Relaxed structures: amorphous Ti81Pb19 oxide

A learned potential made each cell by melting and quenching, and DFT then relaxed it at 0 K.

A cell of the glass, with its volume free (O65Pb7Ti29), relaxed in r2SCAN+rVV10:
101
Lattice="10.881 0 0 0 10.881 0 0 0 10.881" pbc="T T T"
O 7.681 8.903 0.142
Ti 6.055 9.98 0.13
O 0.279 3.415 0.242
Ti 4.963 6.793 0.296
O 1.402 6.093 0.583
O 6.927 0.677 0.743
Ti 5.284 1.712 0.758
Ti 9.312 3.693 0.766
Ti 1.6 2.292 1.046
O 2.777 4.025 1.004
Pb 8.953 6.958 1.139
O 0.043 8.786 1.101
O 0.744 0.749 1.236
Ti 1.8 7.821 1.263
O 7.825 4.748 1.41
O 3.445 1.46 1.59
O 5.375 5.552 1.749
O 3.691 7.367 1.845
O 5.066 10.136 1.888
O 10.348 5.034 2.081
Ti 1.401 5.085 2.155
O 9.333 0.057 2.318
O 5.961 2.629 2.287
O 2.098 9.556 2.253
Ti 0.178 10.082 2.332
O 9.239 2.845 2.515
Ti 3.505 10.715 2.53
Ti 6.491 4.268 2.616
O 1.213 3.165 2.789
O 1.067 7.006 2.841
Ti 4.581 6.44 3.275
O 2.868 5.306 3.36
Ti 9.413 1.402 3.559
O 6.234 7.514 3.575
Ti 9.628 4.576 3.717
O 9.102 6.641 3.65
O 10.673 9.121 3.938
O 0.353 0.876 4.013
O 7.776 4.465 4.141
O 5.383 4.828 4.121
Pb 6.12 10.12 4.183
O 3.76 10.693 4.271
Ti 10.814 7.387 4.388
O 0.36 5.266 4.493
O 7.916 1.167 4.599
Ti 1.155 2.444 4.573
Ti 7.691 7.366 4.742
O 2.907 2.348 4.912
O 10.003 3.034 4.881
Ti 2.21 5.879 5.044
O 3.912 6.814 5.04
O 7.897 9.032 5.317
O 1.338 7.448 5.59
Ti 6.502 4.531 5.686
O 5.68 2.749 5.776
O 6.754 6.406 5.987
O 9.615 7.246 6.024
Pb 2.681 9.597 6.037
O 4.957 8.8 6.069
Ti 7.273 1.718 6.218
Ti 3.861 3.288 6.229
O 2.518 4.617 6.205
O 0.787 2.425 6.479
Pb 9.632 9.933 6.599
O 6.317 0.268 6.676
O 7.877 3.588 6.659
Ti 4.866 6.928 6.787
Ti 9.875 3.022 6.934
O 5.024 4.951 6.882
O 8.916 1.39 7.15
O 10.047 4.794 7.592
Ti 5.503 9.754 7.647
O 3.385 2.444 7.687
O 3.238 7.078 7.719
Ti 9.675 6.806 7.782
O 3.847 10.158 8.049
O 5.874 7.825 8.112
O 1.289 0.307 8.157
Ti 1.571 1.997 8.208
O 8.044 6.39 8.396
O 9.113 8.558 8.461
O 10.735 2.758 8.695
O 0.415 6.574 8.797
O 1.95 4.611 9.123
O 6.758 9.914 9.066
Ti 2.287 6.596 9.192
Ti 0.06 4.564 9.329
Ti 7.395 8.046 9.273
Pb 7.144 4.489 9.416
O 3.954 5.758 10.028
Pb 2.697 10.438 9.986
O 2.331 2.197 10.078
Ti 3.374 3.864 10.247
O 9.478 5.135 10.309
O 2.283 8.062 10.292
O 4.836 0.401 10.363
O 5.077 3.137 10.5
O 6.695 6.575 10.509
O 8.486 2.596 10.562
Pb 8.972 0.328 10.669
O 4.951 8.508 10.651

A cell of the glass, with its volume free (O65Pb7Ti29), relaxed in r2SCAN+rVV10:
101
Lattice="10.9137 0 0 0 10.9137 0 0 0 10.9137" pbc="T T T"
O 3.997 4.341 0.387
Ti 0.636 6.01 0.374
O 9.616 6.247 0.404
O 7.915 4.304 0.645
Ti 8.514 2.487 0.782
O 1.259 2.244 0.928
O 4.862 7.886 0.921
Ti 4.086 6.022 1.02
Pb 3.623 2.245 1.099
O 0.396 8.033 1.093
O 5.479 0.252 1.383
Ti 9.343 7.923 1.423
O 2.218 6.168 1.518
O 9.254 9.835 1.501
O 7.36 7.814 1.591
O 5.841 5.68 1.677
O 9.81 1.967 1.954
O 0.041 4.747 1.953
O 7.105 2.499 2.087
Ti 6.911 4.252 2.317
Pb 2.328 8.627 2.319
Ti 0.523 3.086 2.514
Ti 10.057 0.199 2.767
Ti 5.806 7.486 2.785
O 9.744 7.292 3.034
O 2.327 3.674 3.058
O 4.071 6.548 3.063
Ti 4.92 10.877 3.103
O 3.078 0.106 3.22
O 8.373 4.98 3.154
O 5.231 9.119 3.4
O 0.52 9.883 3.362
Ti 2.596 5.405 3.59
O 0.538 1.407 3.731
Ti 10.141 5.534 3.731
O 8.928 0.075 4.002
O 6.133 4.354 4.058
O 10.528 3.629 4.156
O 1.043 6.059 4.288
O 6.754 7.17 4.355
Ti 1.667 10.853 4.526
O 5.356 0.895 4.59
Ti 7.388 5.54 4.8
Pb 9.268 8.956 5.142
O 3.175 5.195 5.323
O 9.28 5.83 5.304
O 2.592 9.343 5.293
Ti 0.314 2.383 5.48
Pb 4.898 3.079 5.624
O 1.823 1.402 5.78
O 0.309 10.131 6.06
O 7.492 10.364 6.332
O 0.751 3.952 6.405
Ti 1.686 5.494 6.403
Pb 5.1 10.423 6.416
O 9.979 1.483 6.577
O 7.008 5.284 6.55
O 0.694 7.17 6.827
O 7.086 2.408 6.859
Ti 1.768 8.893 6.867
Pb 9.002 4.098 7.121
Ti 8.027 0.8 7.287
O 8.845 7.96 7.414
O 4.366 1.523 7.483
Pb 6.64 7.366 7.462
Ti 0.144 0.188 7.744
O 3.14 8.004 7.727
O 2.237 10.531 7.793
O 2.491 5.191 7.956
Ti 10.297 7.411 8.262
O 4.901 4.059 8.434
O 0.357 9.168 8.386
O 9.334 0.052 8.555
O 6.701 0.754 8.633
Ti 3.091 1.06 8.644
O 0.954 1.59 8.666
Ti 6.231 2.784 8.651
O 9.625 5.699 8.709
O 7.626 3.896 9.047
O 5.297 8.538 9.296
Ti 3.406 4.5 9.377
Ti 3.578 8.102 9.466
O 2.887 2.674 9.675
O 0.803 7.074 9.732
O 4.196 0.236 9.843
O 7.157 6.661 9.804
O 3.731 6.361 10.031
Ti 8.396 5.337 10.105
O 9.51 8.538 10.138
Ti 0.752 2.801 10.166
O 1.307 4.587 10.297
O 5.797 2.298 10.405
O 9.917 3.042 10.369
Ti 0.673 8.96 10.358
Ti 9.102 10.335 10.447
Ti 5.979 0.46 10.475
O 7.146 9.709 10.515
O 2.493 9.08 10.625
O 0.023 10.664 10.646
Ti 6.427 8.09 10.806
O 8.038 0.977 10.87

A cell of the glass, with its volume free (O65Pb7Ti29), relaxed in r2SCAN+rVV10:
101
Lattice="10.7654 0 0 0 10.7654 0 0 0 10.7654" pbc="T T T"
Ti 5.478 2.46 0.102
O 3.111 5.863 0.176
Pb 0.342 7.041 0.199
O 5.593 0.576 0.363
O 0.72 4.52 0.396
O 8.293 10.654 0.395
Ti 2.582 4.092 0.482
O 4.651 3.998 0.724
O 6.409 9.068 0.74
Ti 8.206 4.602 0.813
O 8.87 7.892 0.933
O 2.869 2.107 0.974
O 7.118 2.881 0.978
O 9.43 3.083 1.471
O 1.3 8.614 1.645
O 4.093 9.163 1.621
Ti 6.92 0.093 1.727
O 9.566 5.551 1.686
O 5.404 6.663 1.69
Ti 0.099 4.03 2.102
O 2.133 4.023 2.386
Ti 5.466 8.23 2.531
O 7.363 4.767 2.591
O 8.271 1.014 2.678
O 5.846 1.555 2.67
Ti 2.505 9.214 2.729
Pb 9.718 9.218 2.725
Ti 2.315 2.02 2.791
O 2.15 0.225 2.886
Ti 7.507 2.641 2.9
O 7.034 9.487 3.032
O 0.485 2.297 3.17
Pb 5.036 4.776 3.263
Ti 8.904 5.613 3.587
O 3.726 7.928 3.694
O 10.645 4.902 3.799
O 9.258 7.319 3.943
O 8.83 3.29 4.169
Pb 1.72 6.245 4.171
O 1.131 8.749 4.178
O 4.889 10.364 4.173
O 3.428 2.214 4.325
O 6.075 7.71 4.357
Ti 5.213 1.291 4.52
O 6.341 3.13 4.516
Ti 10.293 2.208 4.845
O 10.154 0.378 4.995
Ti 6.61 9.597 4.969
O 7.833 5.45 5.126
O 6.936 0.682 5.193
O 4.008 5.773 5.438
Ti 4.527 7.57 5.445
Ti 0.781 9.942 5.438
Ti 7.665 3.781 5.842
O 2.35 10.756 5.803
O 0.958 2.576 5.891
O 8.16 9.441 5.964
O 0.721 6.438 6.129
Ti 2.715 2.024 6.3
O 8.882 2.331 6.345
O 3.02 8.301 6.43
O 5.418 9.132 6.404
O 4.611 1.255 6.46
Pb 9.055 7.215 6.509
Ti 8.384 0.487 6.645
O 0.235 8.977 6.875
O 3.333 3.545 6.966
O 6.153 3.559 7.093
O 5.474 6.768 7.125
Ti 4.173 5.184 7.326
Ti 3.267 9.953 7.399
O 8.277 4.807 7.463
Ti 1.487 7.334 7.49
O 9.781 0.324 7.832
O 7.049 0.713 7.853
Ti 5.658 1.916 7.892
O 2.463 0.95 7.959
O 2.81 6.079 7.972
Ti 5.749 8.247 8.182
Pb 0.135 4.358 8.476
O 2.015 9.145 8.533
O 0.241 6.643 8.648
O 4.733 9.876 8.629
Ti 0.272 10.095 8.723
Ti 7.125 4.514 8.849
O 7.416 8.297 8.805
O 5.155 5.044 8.965
O 4.457 1.978 9.312
O 6.735 2.774 9.401
O 2.178 3.276 9.602
O 9.974 9.095 9.683
O 8.874 4.292 9.844
O 4.878 7.722 9.823
O 0.696 0.75 9.921
Ti 2.427 1.431 9.856
Pb 9.183 1.76 10.171
O 6.901 5.532 10.546
Ti 8.143 8.905 10.494
O 3.118 10.587 10.533
Ti 4.912 6.019 10.639
Ti 4.637 9.732 10.617

A cell of the glass, with its volume free (O65Pb7Ti29), relaxed in r2SCAN+rVV10:
101
Lattice="10.7919 0 0 0 10.7919 0 0 0 10.7919" pbc="T T T"
Ti 7.868 9.117 0.24
O 5.381 2.013 0.269
O 3.082 3.598 0.32
Ti 3.504 1.712 0.376
O 3.022 8.645 0.425
O 9.623 2.017 0.462
Ti 4.806 8.56 0.597
Ti 6.742 6.387 0.815
O 7.407 0.343 0.975
Ti 0.269 0.813 1.076
O 7.479 3.219 1.085
Ti 0.189 8.213 1.233
O 9.318 8.942 1.245
O 1.752 1.751 1.307
O 0.519 4.099 1.33
O 1.079 9.964 1.262
O 3.797 0.213 1.497
O 6.607 8.259 1.565
O 5.445 5.263 1.754
Ti 8.407 1.689 1.912
Ti 5.685 3.515 1.918
Ti 9.639 4.906 1.909
O 0.03 6.509 1.925
Ti 2.105 3.62 2.045
O 8.072 5.978 2.116
Ti 2.798 9.675 2.179
O 9.819 0.572 2.51
O 4.032 2.929 2.552
O 4.395 8.693 2.566
O 2.423 5.379 2.738
O 9.208 3.305 2.97
O 1.341 8.234 3.002
O 7.539 1.18 3.544
O 1.268 2.822 3.607
O 6.482 3.629 3.578
Ti 6.041 8.735 3.606
O 10.271 5.293 3.742
Ti 1.157 6.358 3.681
O 7.915 9.141 3.713
O 2.426 10.438 3.849
Pb 4.296 5.436 4.281
O 6.004 7.139 4.31
Ti 8.812 10.685 4.288
Pb 8.394 6.735 4.442
Pb 4.028 1.306 4.506
Ti 10.686 3.55 4.466
Ti 7.776 2.835 4.615
O 2.74 7.21 4.816
Ti 1.306 9.212 4.762
O 9.541 1.829 4.936
O 5.487 9.822 5.032
O 1.331 4.967 5.087
O 10.675 10.393 5.071
O 0.089 7.515 5.3
O 8.754 4.186 5.54
O 8.136 10.539 5.911
O 6.676 2.325 5.959
O 3.044 2.884 6.076
Ti 10.737 1.146 6.312
O 2.123 9.252 6.287
O 0.194 3.099 6.375
Ti 2.941 7.52 6.646
Ti 1.994 4.289 6.711
O 4.149 0.488 6.878
O 3.296 5.625 6.932
Ti 5.375 9.908 6.866
Ti 10.595 7.208 7.09
O 1.483 0.966 7.245
Ti 9.439 4.341 7.283
O 8.907 6.241 7.263
O 4.403 8.398 7.342
O 6.971 8.826 7.449
O 9.516 0.872 7.626
O 0.283 5.293 7.578
O 9.813 8.795 7.647
Ti 3.061 1.825 7.748
Ti 8.388 9.923 7.677
Ti 6.575 2.379 7.766
O 1.519 7.412 7.853
O 7.664 4.006 8.05
O 6.423 0.468 8.105
O 4.95 2.876 8.226
Pb 6.765 6.68 8.186
O 2.267 3.46 8.41
O 9.85 3.23 8.912
Pb 1.736 9.463 9.243
Ti 9.594 1.437 9.423
Pb 4.109 4.759 9.375
O 3.235 1.052 9.538
O 7.632 2.032 9.503
O 8.395 10.341 9.6
O 0.234 0.468 9.977
Pb 0.784 5.327 10.016
Ti 8.097 3.862 10.113
Ti 6.417 0.679 10.217
O 6.724 5.042 10.212
O 7.743 7.503 10.202
O 0.448 7.774 10.346
O 5.781 9.738 10.29
O 5.122 6.989 10.649
O 9.355 5.034 10.754
